Relaxed structures: P4/nmm LaOCl(001) on Fd-3m ZnAl2O4(100)

2 cells of LaOCl(001) on 1 of ZnAl2O4(100), with [1-10] along [011]; the film is strained by −1.7% and −1.7% in the plane and +2.1% along its normal. The learned potential PET-MAD placed the film on the substrate, for up to three pairs of terminations. DFT then relaxed up to 6 Å on each side of the interface, with the rest of the substrate held and the rest of the film rigid, and the same atoms of each slab alone.

The interface (18 Al, 12 Cl, 12 La, 48 O and 9 Zn atoms), relaxed in r2SCAN+rVV10:
99
Lattice="5.7 0 0 0 5.7 0 0 0 53.76" pbc="T T F"
O 1.222 3.282 7.323
O 4.199 5.044 7.814
Al 5.586 4.091 7.904
Zn 2.373 2.898 8.71
Al 4.188 5.674 9.537
O 5.65 1.139 9.617
O 2.756 1.27 9.743
O 0.074 4.367 9.678
O 2.735 4.435 9.904
Al 1.321 0.015 9.963
Zn 5.686 2.701 10.745
O 4.08 0.008 11.607
O 1.575 0.033 11.751
Al 2.866 1.433 11.769
Al 2.852 4.278 11.769
O 1.579 2.838 11.877
O 4.114 2.848 11.869
Zn 5.621 0 12.783
O 2.85 1.587 13.668
O 2.85 4.113 13.668
Al 1.425 2.85 13.782
Al 4.275 2.85 13.782
O 0 1.587 13.897
O 0 4.113 13.897
Zn 2.85 0 14.79
O 1.263 2.85 15.683
O 4.437 2.85 15.683
Al 0 1.425 15.798
Al 0 4.275 15.798
O 1.263 0 15.912
O 4.437 0 15.912
Zn 2.85 2.85 16.805
O 0 1.263 17.698
O 0 4.437 17.698
Al 1.425 0 17.813
Al 4.275 0 17.813
O 2.85 1.263 17.927
O 2.85 4.437 17.927
Zn 0 2.85 18.82
O 1.587 0 19.714
O 4.113 0 19.714
Al 2.85 1.425 19.828
Al 2.85 4.275 19.828
O 1.587 2.85 19.943
O 4.113 2.85 19.943
Zn 0.001 5.628 20.835
O 2.856 1.583 21.734
O 2.851 4.111 21.743
Al 4.274 2.862 21.836
O 5.691 1.579 21.872
Al 1.427 2.853 21.85
O 0.003 4.076 21.999
Zn 2.954 5.693 22.864
Al 5.667 1.324 23.668
O 1.26 2.747 23.756
O 4.432 2.766 23.81
O 4.536 5.659 23.921
O 1.295 0.03 23.953
Al 5.663 4.205 24.042
Zn 2.837 2.476 24.888
Al 1.573 5.556 25.708
O 0.419 4.261 25.831
O 2.732 1.052 26.092
Cl 3.107 3.998 26.914
Cl 0.013 1.258 26.985
La 0.142 4.037 28.394
La 3.012 1.217 28.468
O 1.571 5.463 29.64
O 1.57 2.64 29.675
O 4.437 2.642 29.677
O 4.434 5.462 29.674
La 0.157 1.196 30.909
La 2.999 4.058 30.921
Cl 3.003 1.202 32.266
Cl 0.153 4.052 32.266
Cl 0.153 1.204 34.102
Cl 3.003 4.054 34.102
La 3.001 1.204 35.455
La 0.151 4.054 35.455
O 1.576 2.629 36.7
O 4.425 2.629 36.699
O 1.575 5.479 36.699
O 4.426 5.479 36.7
La 0.152 1.206 37.944
La 3.002 4.056 37.944
Cl 3.003 1.202 39.298
Cl 0.153 4.052 39.298
Cl 0.153 1.204 41.133
Cl 3.003 4.054 41.133
La 3.005 1.206 42.502
La 0.155 4.056 42.502
O 1.581 2.629 43.745
O 4.431 2.63 43.742
O 1.581 5.48 43.742
O 4.431 5.479 43.745
La 0.155 1.207 44.987
La 3.005 4.057 44.987
Cl 3.005 1.201 46.425
Cl 0.154 4.051 46.425

The strained slab of P4/nmm LaOCl(001) alone (12 Cl, 12 La and 12 O atoms), relaxed in r2SCAN+rVV10:
36
Lattice="5.7 0 0 0 5.7 0 0 0 33.6" pbc="T T F"
Cl 0.15 1.203 7.1
Cl 3 4.053 7.1
La 3 1.204 8.523
La 0.15 4.054 8.523
O 1.575 2.629 9.767
O 4.425 2.629 9.767
O 1.575 5.479 9.767
O 4.425 5.479 9.767
La 0.15 1.204 11.011
La 3 4.054 11.011
Cl 3 1.203 12.368
Cl 0.15 4.053 12.368
Cl 0.15 1.205 14.204
Cl 3 4.055 14.204
La 2.998 1.205 15.557
La 0.148 4.055 15.557
O 1.573 2.63 16.802
O 4.422 2.63 16.801
O 1.572 5.48 16.801
O 4.423 5.48 16.802
La 0.149 1.206 18.047
La 2.999 4.056 18.047
Cl 3 1.203 19.4
Cl 0.15 4.053 19.4
Cl 0.15 1.205 21.235
Cl 3 4.055 21.235
La 3.002 1.206 22.604
La 0.152 4.056 22.604
O 1.578 2.63 23.847
O 4.428 2.631 23.844
O 1.578 5.481 23.844
O 4.428 5.48 23.847
La 0.152 1.208 25.089
La 3.002 4.058 25.089
Cl 3.002 1.202 26.527
Cl 0.151 4.052 26.527

The interface (18 Al, 12 Cl, 12 La, 48 O and 9 Zn atoms), relaxed in r2SCAN+rVV10:
99
Lattice="5.7 0 0 0 5.7 0 0 0 53.76" pbc="T T F"
O 1.256 3.025 7.348
O 4.094 4.468 7.857
Al 5.627 3.745 8.024
Zn 2.728 3.066 8.489
O 5.605 1.133 9.526
Al 4.187 5.598 9.585
O 2.794 1.261 9.67
O 0.087 4.39 9.682
Al 1.339 0.063 9.896
O 2.712 4.457 9.914
Zn 5.699 2.673 10.733
O 4.083 0.008 11.59
O 1.557 0.072 11.7
Al 2.865 1.448 11.715
O 4.112 2.855 11.841
Al 2.824 4.29 11.752
O 1.567 2.847 11.86
Zn 5.629 0.003 12.761
O 2.85 1.587 13.641
O 2.85 4.113 13.641
Al 1.425 2.85 13.756
Al 4.275 2.85 13.756
O 0 1.587 13.87
O 0 4.113 13.87
Zn 2.85 0 14.764
O 1.263 2.85 15.657
O 4.437 2.85 15.657
Al 0 1.425 15.771
Al 0 4.275 15.771
O 1.263 0 15.886
O 4.437 0 15.886
Zn 2.85 2.85 16.779
O 0 1.263 17.672
O 0 4.437 17.672
Al 1.425 0 17.786
Al 4.275 0 17.786
O 2.85 1.263 17.901
O 2.85 4.437 17.901
Zn 0 2.85 18.794
O 1.587 0 19.687
O 4.113 0 19.687
Al 2.85 1.425 19.802
Al 2.85 4.275 19.802
O 1.587 2.85 19.916
O 4.113 2.85 19.916
Zn 0.001 0.073 20.809
O 2.851 1.589 21.716
O 2.856 4.117 21.707
Al 1.427 2.848 21.824
Al 4.275 2.838 21.81
O 5.691 4.122 21.845
O 0.004 1.624 21.974
Zn 2.954 0.007 22.837
Al 5.667 4.376 23.642
O 1.26 2.953 23.729
O 4.432 2.934 23.784
O 4.536 0.041 23.895
O 1.295 5.671 23.926
Al 5.663 1.495 24.015
Zn 2.837 3.224 24.862
Al 1.572 0.144 25.681
O 0.421 1.441 25.805
O 2.733 4.649 26.066
Cl 3.108 1.704 26.889
Cl 0.014 4.443 26.958
La 0.146 1.667 28.368
La 3.015 4.487 28.442
O 1.575 0.241 29.613
O 4.438 0.242 29.648
O 1.573 3.064 29.649
O 4.44 3.062 29.651
La 3.003 1.646 30.895
La 0.161 4.509 30.883
Cl 0.157 1.653 32.24
Cl 3.007 4.503 32.24
Cl 3.007 1.655 34.075
Cl 0.158 4.505 34.075
La 0.155 1.655 35.428
La 3.005 4.505 35.428
O 1.58 0.23 36.673
O 4.429 0.23 36.673
O 1.579 3.08 36.673
O 4.43 3.08 36.673
La 3.006 1.656 37.918
La 0.156 4.506 37.918
Cl 0.157 1.653 39.271
Cl 3.007 4.503 39.271
Cl 3.007 1.655 41.107
Cl 0.158 4.505 41.107
La 0.159 1.656 42.475
La 3.009 4.506 42.475
O 1.585 0.229 43.718
O 4.435 0.231 43.715
O 1.585 3.081 43.715
O 4.435 3.079 43.718
La 3.009 1.657 44.961
La 0.159 4.507 44.961
Cl 0.159 1.652 46.398
Cl 3.009 4.502 46.398
